Relaxed structures from a DFT study of Se on S's site in free-standing monolayer 1T-ZrS2

They can include metastable forms and reference structures, such as a clean host or a free molecule. Learned potentials proposed many of the starting structures, and made any amorphous part.

A slab (S71SeZr36, charge +1, net moment 1 μB), relaxed in HSE06:
108
Lattice="22.0655 0 0 -11.0328 19.1093 0 0 0 19" pbc="T T F"
S 1.788 0.992 7.842
S 5.546 1.053 7.898
S -0.085 4.281 7.86
S 3.723 4.343 7.859
S 18.287 4.292 7.947
S 11.007 16.823 7.946
S 9.227 1.063 7.98
S 12.89 1.062 8.046
S 16.555 1.065 8.049
S 20.26 1.101 8.038
S 7.407 4.304 7.991
S 11.05 4.28 8.035
S 14.69 4.259 8.045
S -1.909 7.476 7.961
S 5.649 7.539 7.97
S 16.452 7.489 8.006
S -3.69 10.622 8.045
S -5.531 13.772 8.03
S -1.823 13.782 8.046
S -7.373 16.923 7.98
S -3.657 16.961 7.978
S 0.026 16.971 8.043
S 1.832 7.36 8.087
S 9.2 7.476 8.107
S 12.834 7.465 8.07
S 0.012 10.598 8.063
S 3.701 10.61 8.123
S 7.363 10.632 8.15
S 11.006 10.635 8.145
S 14.665 10.634 8.068
S 1.855 13.788 8.079
S 5.533 13.791 8.136
S 9.186 13.792 8.143
S 12.839 13.778 8.097
S 3.692 16.977 8.074
S 7.368 16.965 8.106
Zr 1.896 3.167 9.022
Zr 3.924 6.504 9.227
Zr 11.038 18.852 9.18
Zr 5.561 3.166 9.331
Zr 20.097 3.294 9.303
Zr -0.156 6.396 9.342
Zr -7.318 19.091 9.322
Zr 9.214 3.17 9.415
Zr 18.291 6.426 9.391
Zr -5.492 15.919 9.407
Zr -3.652 19.096 9.375
Zr 14.712 -0.001 9.491
Zr 18.385 0.015 9.472
Zr 12.854 3.185 9.475
Zr 16.485 3.197 9.488
Zr 7.458 6.358 9.533
Zr 11.057 6.38 9.521
Zr 14.675 6.389 9.489
Zr 1.828 9.54 9.502
Zr -1.874 9.594 9.49
Zr 16.518 9.577 9.487
Zr 0.003 12.733 9.498
Zr 3.661 12.747 9.533
Zr 14.716 12.72 9.514
Zr -3.682 12.752 9.471
Zr -9.133 15.855 9.514
Zr -1.822 15.915 9.457
Zr 1.839 15.923 9.515
Zr 5.5 15.935 9.527
Zr 0.015 19.1 9.457
Zr 5.551 9.635 9.607
Zr 9.209 9.564 9.607
Zr 12.857 9.567 9.552
Zr 7.357 12.744 9.592
Zr 11.036 12.731 9.601
Zr 9.147 15.866 9.592
S 3.63 2.155 10.641
S 7.319 2.123 10.812
S 5.449 5.296 10.793
S -1.957 5.366 10.794
S -9.23 18.128 10.767
S -5.538 18.083 10.805
S 11.015 2.119 10.888
S 14.709 2.132 10.929
S 18.446 2.178 10.856
S 9.196 5.261 10.941
S 12.87 5.296 10.934
S 16.535 5.328 10.892
S -0.024 8.407 10.873
S 3.683 8.371 10.885
S -3.703 8.492 10.892
S 14.717 8.492 10.941
S 1.825 11.636 10.946
S -5.506 11.689 10.929
S -1.848 11.671 10.929
S -7.318 14.894 10.928
S -3.684 14.881 10.883
S -0.013 14.859 10.928
S -1.863 18.061 10.861
S 1.836 18.06 10.927
S 5.548 18.084 10.933
S 9.309 18.129 10.854
S 1.315 4.753 10.993
S 7.355 8.46 10.99
S 11.047 8.475 11.002
S 5.499 11.687 11.033
S 9.197 11.685 11.032
S 12.897 11.685 10.998
S 3.672 14.869 10.963
S 7.346 14.888 11.023
S 11.064 14.896 10.977
Se 0.198 2.822 11.158

A slab (S71SeZr36, net moment 2 μB), relaxed in HSE06:
108
Lattice="22.0655 0 0 -11.0328 19.1093 0 0 0 19" pbc="T T F"
S 1.777 0.997 7.846
S 5.534 1.057 7.881
S 9.22 1.057 7.944
S -0.077 4.278 7.858
S 3.712 4.345 7.855
S 7.397 4.295 7.945
S 18.296 4.288 7.915
S -1.896 7.468 7.943
S 5.655 7.536 7.9
S 11.017 16.828 7.895
S -7.371 16.933 7.945
S -3.659 16.964 7.949
S 12.886 1.054 8.003
S 16.557 1.056 8.016
S 20.26 1.092 8.017
S 11.05 4.268 7.976
S 14.696 4.251 7.994
S 9.209 7.468 8.023
S 12.846 7.457 7.997
S 16.469 7.482 7.96
S -3.676 10.62 8.008
S 0.017 10.596 8.041
S 11.022 10.631 8.049
S 14.683 10.633 8.003
S -5.52 13.777 7.986
S -1.82 13.784 8.016
S 1.853 13.789 8.05
S 12.854 13.78 8.027
S 0.02 16.97 8.011
S 3.688 16.972 8.041
S 1.831 7.362 8.07
S 3.689 10.62 8.07
S 7.381 10.633 8.051
S 5.52 13.798 8.077
S 9.199 13.782 8.05
S 7.356 16.967 8.052
Zr 1.901 3.165 9.035
Zr 3.942 6.54 9.202
Zr 11.017 18.828 9.18
Zr 5.556 3.182 9.313
Zr 20.094 3.282 9.283
Zr -0.146 6.391 9.341
Zr -7.335 19.087 9.309
Zr -3.664 19.102 9.344
Zr 9.208 3.179 9.365
Zr 12.853 3.183 9.424
Zr 16.488 3.186 9.447
Zr 11.055 6.388 9.447
Zr 14.675 6.387 9.43
Zr 18.296 6.422 9.367
Zr 16.519 9.577 9.436
Zr -3.681 12.751 9.435
Zr -5.504 15.919 9.371
Zr -1.824 15.916 9.429
Zr 0.011 19.099 9.422
Zr 3.683 19.099 9.45
Zr 7.461 6.385 9.466
Zr 1.854 9.544 9.489
Zr -1.862 9.591 9.466
Zr 9.204 9.581 9.509
Zr 12.853 9.57 9.475
Zr 5.581 9.666 9.524
Zr 0.014 12.732 9.467
Zr 3.686 12.743 9.507
Zr 7.361 12.749 9.524
Zr 11.02 12.731 9.511
Zr 14.708 12.72 9.454
Zr 9.138 15.833 9.518
Zr 12.909 15.842 9.464
Zr 1.847 15.918 9.48
Zr 5.515 15.916 9.502
Zr 7.359 19.098 9.455
S 3.638 2.153 10.64
S -9.232 18.105 10.749
S 7.326 2.13 10.782
S 11.013 2.126 10.842
S 18.434 2.175 10.829
S 5.468 5.317 10.759
S 16.525 5.327 10.849
S -1.966 5.359 10.775
S -3.69 14.879 10.849
S -5.539 18.077 10.781
S -1.866 18.065 10.83
S 9.285 18.108 10.837
S 14.702 2.133 10.886
S 9.201 5.276 10.879
S 12.866 5.3 10.873
S -0.021 8.413 10.859
S 3.699 8.396 10.857
S -3.71 8.493 10.859
S 7.371 8.478 10.925
S 11.047 8.48 10.92
S 14.711 8.492 10.879
S 1.827 11.644 10.923
S -5.512 11.687 10.88
S -1.851 11.673 10.899
S 12.891 11.679 10.923
S -7.327 14.883 10.881
S -0.015 14.861 10.898
S 3.667 14.872 10.936
S 11.054 14.874 10.924
S 1.831 18.063 10.89
S 5.536 18.081 10.905
S 1.295 4.74 11.004
S 5.495 11.693 10.992
S 9.202 11.681 10.963
S 7.335 14.888 10.987
Se 0.176 2.808 11.154

A slab (S71SeZr36, charge +2), relaxed in rev-vdW-DF2:
108
Lattice="21.9866 0 0 -10.9933 19.041 0 0 0 19" pbc="T T F"
S 1.794 0.965 7.809
S -0.081 4.266 7.801
S 3.746 4.335 7.827
S 5.539 1.046 7.888
S 18.202 4.281 7.938
S 9.203 1.073 8.002
S 20.177 1.077 8
S 7.402 4.321 8.037
S -1.913 7.466 7.954
S 10.966 16.747 8.017
S -7.36 16.833 8.012
S -3.649 16.89 7.994
S 12.845 1.074 8.068
S 16.488 1.068 8.058
S 11.016 4.294 8.107
S 14.632 4.261 8.089
S 1.84 7.357 8.057
S 5.643 7.522 8.058
S 16.367 7.477 8.052
S -3.692 10.579 8.088
S 0.008 10.563 8.079
S -5.532 13.704 8.093
S -1.826 13.724 8.068
S 1.86 13.733 8.11
S 0.031 16.91 8.056
S 3.688 16.909 8.101
S 7.36 16.878 8.146
S 9.166 7.466 8.228
S 12.772 7.458 8.183
S 3.721 10.567 8.175
S 14.588 10.598 8.176
S 5.538 13.725 8.202
S 12.779 13.719 8.205
S 7.349 10.585 8.279
S 10.961 10.597 8.285
S 9.165 13.733 8.264
Zr 1.896 3.16 8.958
Zr 11.002 18.816 9.207
Zr 5.541 3.151 9.342
Zr 20.037 3.267 9.265
Zr -0.133 6.372 9.312
Zr 3.884 6.461 9.266
Zr -7.289 19.027 9.327
Zr 18.248 6.391 9.395
Zr -3.639 19.028 9.393
Zr 14.66 0.002 9.518
Zr 18.315 0.016 9.479
Zr 9.176 3.157 9.47
Zr 12.808 3.174 9.54
Zr 16.431 3.19 9.531
Zr 1.819 9.511 9.523
Zr -1.868 9.555 9.536
Zr -3.67 12.709 9.532
Zr 0.001 12.687 9.53
Zr -5.474 15.869 9.453
Zr -1.818 15.859 9.488
Zr 0.014 19.033 9.491
Zr 11.019 6.355 9.648
Zr 14.634 6.364 9.575
Zr 16.468 9.536 9.572
Zr -7.319 12.677 9.63
Zr 3.646 12.703 9.596
Zr -9.102 15.814 9.615
Zr 1.83 15.868 9.552
Zr 5.479 15.881 9.583
Zr 7.418 6.33 9.655
Zr 12.815 9.533 9.702
Zr 5.516 9.587 9.733
Zr 7.332 12.699 9.719
Zr 9.12 15.83 9.703
Zr 9.172 9.527 9.77
Zr 10.998 12.693 9.754
S 3.604 2.154 10.646
S -1.927 5.333 10.793
S -5.519 18.034 10.844
S -9.192 18.111 10.823
S 7.28 2.106 10.857
S 18.41 2.176 10.876
S 5.388 5.247 10.861
S -0.017 8.349 10.901
S -3.665 14.837 10.948
S -1.86 17.999 10.906
S 9.277 18.114 10.911
S 10.975 2.1 10.958
S 14.67 2.118 10.985
S 1.344 4.746 10.951
S 12.836 5.261 11.046
S 16.508 5.303 10.951
S 3.627 8.315 10.955
S -3.669 8.439 10.953
S -5.468 11.649 11.036
S -1.832 11.623 10.987
S 1.803 11.589 11.005
S -0.015 14.807 10.974
S 3.648 14.826 11.033
S -7.275 14.866 11.026
S 1.83 17.999 10.972
S 5.53 18.038 10.983
Se 0.204 2.768 11.12
S 9.154 5.215 11.052
S 7.303 8.415 11.142
S 14.688 8.45 11.068
S 5.451 11.653 11.144
S 12.865 11.652 11.149
S 7.303 14.861 11.129
S 11.026 14.876 11.114
S 11.011 8.433 11.16
S 9.15 11.657 11.199

A slab (S71SeZr36), relaxed in rev-vdW-DF2:
108
Lattice="21.9866 0 0 -10.9933 19.041 0 0 0 19" pbc="T T F"
S 5.49 1.058 7.948
S 9.16 1.059 7.935
S 12.827 1.058 7.935
S 16.497 1.058 7.948
S 7.328 4.23 7.941
S 10.993 4.232 7.936
S 14.658 4.23 7.941
S -1.829 7.398 7.949
S 1.829 7.398 7.949
S 5.496 7.405 7.941
S 9.161 7.405 7.936
S 12.826 7.405 7.936
S 16.491 7.405 7.941
S -3.664 10.577 7.935
S 0 10.577 7.934
S 3.665 10.577 7.935
S 7.329 10.578 7.936
S 10.993 10.579 7.936
S 14.657 10.578 7.936
S -5.498 13.752 7.935
S -1.833 13.752 7.932
S 1.833 13.752 7.931
S 5.498 13.752 7.935
S 9.16 13.753 7.942
S 12.826 13.753 7.942
S -7.333 16.931 7.948
S -3.666 16.926 7.934
S 0 16.926 7.931
S 3.666 16.926 7.934
S 7.333 16.931 7.948
S 1.82 1.065 7.977
S 20.166 1.065 7.977
S 0 4.217 7.978
S 3.669 4.234 7.958
S 18.318 4.234 7.957
S 10.993 16.922 7.958
Zr 7.331 0 9.388
Zr 10.994 -0.001 9.386
Zr 14.656 0 9.388
Zr 1.849 3.183 9.413
Zr 5.502 3.173 9.405
Zr 9.162 3.174 9.39
Zr 12.824 3.174 9.389
Zr 16.484 3.173 9.404
Zr 20.137 3.183 9.414
Zr 7.331 6.348 9.39
Zr 10.993 6.347 9.388
Zr 14.656 6.348 9.39
Zr -3.667 6.352 9.404
Zr 0 6.351 9.417
Zr 3.667 6.352 9.405
Zr -5.498 9.521 9.389
Zr -1.833 9.522 9.387
Zr 1.833 9.522 9.387
Zr 5.498 9.521 9.389
Zr 9.161 9.52 9.388
Zr 12.825 9.521 9.388
Zr -7.328 12.693 9.39
Zr -3.664 12.694 9.386
Zr 0 12.695 9.384
Zr 3.664 12.694 9.386
Zr 7.329 12.693 9.39
Zr 10.993 12.692 9.391
Zr -9.158 15.863 9.405
Zr -5.496 15.866 9.387
Zr -1.832 15.867 9.383
Zr 1.832 15.867 9.383
Zr 5.495 15.866 9.387
Zr 9.158 15.863 9.405
Zr -7.324 19.039 9.415
Zr 7.325 19.039 9.415
Zr 10.993 19.023 9.414
S 7.337 2.112 10.847
S 10.993 2.114 10.841
S 14.649 2.112 10.846
S 9.163 5.289 10.842
S 12.823 5.289 10.842
S -3.665 8.472 10.847
S 0 8.474 10.85
S 3.665 8.472 10.847
S 7.33 8.464 10.842
S 10.993 8.463 10.84
S 14.656 8.464 10.842
S -5.495 11.637 10.84
S -1.831 11.639 10.838
S 1.831 11.639 10.838
S 5.495 11.637 10.84
S 9.16 11.634 10.842
S 12.826 11.634 10.842
S -7.321 14.805 10.847
S -3.662 14.809 10.838
S 0 14.81 10.836
S 3.662 14.809 10.838
S 7.321 14.805 10.847
S -5.487 17.977 10.849
S -1.83 17.981 10.838
S 1.83 17.981 10.838
S 5.487 17.977 10.849
S 3.682 2.113 10.863
S 18.304 2.114 10.863
S -1.84 5.305 10.863
S 1.84 5.305 10.864
S 5.504 5.293 10.851
S 16.482 5.293 10.85
S 10.993 14.802 10.851
S -9.151 17.97 10.863
S 9.151 17.97 10.863
Se 0 2.117 11.069
